Relaxed surfaces of Zr5Sb3S (P63/mcm)

Miller indices refer to the conventional cell with roughly a = 8.5 Å, c = 6.1 Å. A slab's termination, or an adsorbate's site, needn't be the most stable one. Unless it was free, the lattice is the bulk crystal's, which may come from another functional.

A (11-22) slab (6 S, 18 Sb and 30 Zr atoms), relaxed in RPBE:
54
Lattice="10.5105 0 0 0 14.7548 0 0 0 21.4741" pbc="T T F"
Sb 7.426 0 7.558
Sb 6.515 4.463 7.833
Sb 6.515 10.292 7.833
S 3.775 0 7.928
S 8.915 7.377 7.874
Sb 0.607 4.407 8.015
Sb 0.607 10.348 8.015
Zr 2.078 1.87 8.159
Zr 2.078 12.885 8.159
Zr 8.874 2.491 8.281
Zr 8.874 12.264 8.281
Zr 3.568 4.787 8.391
Zr 3.568 9.968 8.391
Zr 0.939 7.377 8.467
Zr 6.503 7.377 8.615
Sb 0.017 0 8.922
Zr 5.415 1.853 8.96
Zr 5.415 12.902 8.96
Zr 8.896 5.609 9.834
Sb 3.692 7.377 9.801
Zr 8.896 9.146 9.834
Sb 3.168 3.004 10.638
Sb 3.168 11.751 10.638
Zr 2.698 0 10.736
S 5.409 0 10.737
Zr 8.12 0 10.738
Zr 0.154 2.484 10.737
Zr 5.409 4.979 10.737
S 0.154 7.377 10.737
Zr 5.409 9.776 10.737
Zr 0.154 12.271 10.737
Sb 7.65 3.004 10.836
Sb 7.65 11.751 10.836
Zr 1.922 5.609 11.64
Zr 1.922 9.146 11.64
Sb 7.126 7.377 11.673
Zr 5.403 1.853 12.514
Zr 5.403 12.902 12.514
Sb 0.291 0 12.552
Zr 4.315 7.377 12.859
Zr 9.88 7.377 13.007
Zr 7.25 4.787 13.083
Zr 7.25 9.968 13.083
Zr 1.944 2.491 13.193
Zr 1.944 12.264 13.193
Zr 8.741 1.87 13.315
Zr 8.741 12.885 13.315
S 7.043 0 13.546
Sb 10.212 4.407 13.459
Sb 10.212 10.348 13.459
Sb 4.303 4.463 13.641
S 1.903 7.377 13.6
Sb 4.303 10.292 13.641
Sb 3.392 0 13.916

A (11-22) slab with H added as an adsorbate (1 H, 6 S, 18 Sb and 30 Zr atoms), relaxed in RPBE with the first 31 atoms held:
55
Lattice="10.5105 0 0 0 14.7548 0 0 0 21.4741" pbc="T T F"
Sb 7.426 0 6.308
Sb 6.515 4.463 6.583
S 8.915 7.377 6.624
Sb 6.515 10.292 6.583
S 3.775 0 6.678
Sb 0.607 4.407 6.765
Sb 0.607 10.348 6.765
Zr 2.078 1.87 6.909
Zr 2.078 12.885 6.909
Zr 8.874 2.491 7.031
Zr 8.874 12.264 7.031
Zr 3.568 4.787 7.141
Zr 3.568 9.968 7.141
Zr 0.939 7.377 7.217
Zr 6.503 7.377 7.365
Sb 0.017 0 7.672
Zr 5.415 1.853 7.71
Zr 5.415 12.902 7.71
Zr 8.896 5.609 8.584
Sb 3.692 7.377 8.551
Zr 8.896 9.146 8.584
Sb 3.168 3.004 9.388
Sb 3.168 11.751 9.388
Zr 2.698 0 9.486
S 5.409 0 9.487
Zr 8.12 0 9.488
Zr 0.154 2.484 9.487
Zr 5.409 4.979 9.487
S 0.154 7.377 9.487
Zr 5.409 9.776 9.487
Zr 0.154 12.271 9.487
Sb 7.651 3.004 9.561
Sb 7.652 11.752 9.584
Zr 1.915 5.604 10.376
Sb 7.125 7.383 10.415
Zr 1.923 9.149 10.381
Sb 0.292 0.003 11.294
Zr 5.424 1.867 11.304
Zr 5.392 12.887 11.257
Zr 4.327 7.375 11.605
Zr 7.228 4.765 11.843
Zr 9.874 7.37 11.753
Zr 7.246 9.969 11.831
Zr 1.932 2.49 11.941
Zr 1.94 12.28 11.936
Zr 8.704 1.883 12.06
Zr 8.765 12.878 12.052
Sb 10.206 4.408 12.185
Sb 10.214 10.338 12.208
S 1.907 7.38 12.336
S 7.05 14.699 12.295
Sb 4.235 4.485 12.375
Sb 4.3 10.289 12.395
H 6.939 2.864 12.609
Sb 3.411 0.01 12.666

A (11-22) slab with H added as an adsorbate (1 H, 6 S, 18 Sb and 30 Zr atoms), relaxed in RPBE with the first 31 atoms held:
55
Lattice="10.5105 0 0 0 14.7548 0 0 0 21.4741" pbc="T T F"
Sb 7.426 0 6.308
Sb 6.515 4.463 6.583
S 8.915 7.377 6.624
Sb 6.515 10.292 6.583
S 3.775 0 6.678
Sb 0.607 4.407 6.765
Sb 0.607 10.348 6.765
Zr 2.078 1.87 6.909
Zr 2.078 12.885 6.909
Zr 8.874 2.491 7.031
Zr 8.874 12.264 7.031
Zr 3.568 4.787 7.141
Zr 3.568 9.968 7.141
Zr 0.939 7.377 7.217
Zr 6.503 7.377 7.365
Sb 0.017 0 7.672
Zr 5.415 1.853 7.71
Zr 5.415 12.902 7.71
Zr 8.896 5.609 8.584
Sb 3.692 7.377 8.551
Zr 8.896 9.146 8.584
Sb 3.168 3.004 9.388
Sb 3.168 11.751 9.388
Zr 2.698 0 9.486
S 5.409 0 9.487
Zr 8.12 0 9.488
Zr 0.154 2.484 9.487
Zr 5.409 4.979 9.487
S 0.154 7.377 9.487
Zr 5.409 9.776 9.487
Zr 0.154 12.271 9.487
Sb 7.654 3.026 9.625
Sb 7.649 11.751 9.583
Sb 7.068 7.4 10.331
Zr 1.927 5.603 10.376
Zr 1.926 9.151 10.369
Zr 5.402 1.821 11.275
Zr 5.401 12.899 11.268
Sb 0.297 14.742 11.305
Zr 4.292 7.374 11.61
Zr 9.795 7.268 11.782
Zr 7.236 9.954 11.827
Zr 7.353 4.929 11.898
Zr 1.924 12.231 11.942
Zr 2.013 2.451 11.95
Zr 8.737 1.841 12.069
Sb 10.301 4.306 12.141
Zr 8.745 12.866 12.063
Sb 10.192 10.297 12.158
S 1.865 7.365 12.338
S 7.037 14.729 12.322
Sb 4.37 4.46 12.382
Sb 4.293 10.286 12.396
Sb 3.396 14.713 12.682
H 8.284 6.463 12.893

A (11-22) slab with H added as an adsorbate (1 H, 6 S, 18 Sb and 30 Zr atoms), relaxed in RPBE with the first 31 atoms held:
55
Lattice="10.5105 0 0 0 14.7548 0 0 0 21.4741" pbc="T T F"
Sb 7.426 0 6.308
Sb 6.515 4.463 6.583
S 8.915 7.377 6.624
Sb 6.515 10.292 6.583
S 3.775 0 6.678
Sb 0.607 4.407 6.765
Sb 0.607 10.348 6.765
Zr 2.078 1.87 6.909
Zr 2.078 12.885 6.909
Zr 8.874 2.491 7.031
Zr 8.874 12.264 7.031
Zr 3.568 4.787 7.141
Zr 3.568 9.968 7.141
Zr 0.939 7.377 7.217
Zr 6.503 7.377 7.365
Sb 0.017 0 7.672
Zr 5.415 1.853 7.71
Zr 5.415 12.902 7.71
Zr 8.896 5.609 8.584
Sb 3.692 7.377 8.551
Zr 8.896 9.146 8.584
Sb 3.168 3.004 9.388
Sb 3.168 11.751 9.388
Zr 2.698 0 9.486
S 5.409 0 9.487
Zr 8.12 0 9.488
Zr 0.154 2.484 9.487
Zr 5.409 4.979 9.487
S 0.154 7.377 9.487
Zr 5.409 9.776 9.487
Zr 0.154 12.271 9.487
Sb 7.652 3.029 9.617
Sb 7.652 11.726 9.617
Sb 7.064 7.377 10.264
Zr 1.93 5.605 10.379
Zr 1.93 9.15 10.379
Sb 0.29 0 11.302
Zr 5.403 1.839 11.273
Zr 5.403 12.916 11.273
Zr 4.299 7.377 11.6
Zr 9.818 7.377 11.784
Zr 1.956 2.489 11.944
Zr 7.296 4.947 11.878
Zr 7.296 9.807 11.878
Zr 1.956 12.266 11.944
Zr 8.743 1.88 12.065
Zr 8.743 12.875 12.065
Sb 10.232 4.399 12.169
Sb 10.232 10.356 12.169
S 7.046 0 12.319
S 1.877 7.377 12.337
Sb 4.336 4.464 12.384
Sb 4.336 10.291 12.384
Sb 3.396 0 12.681
H 8.088 7.377 12.86
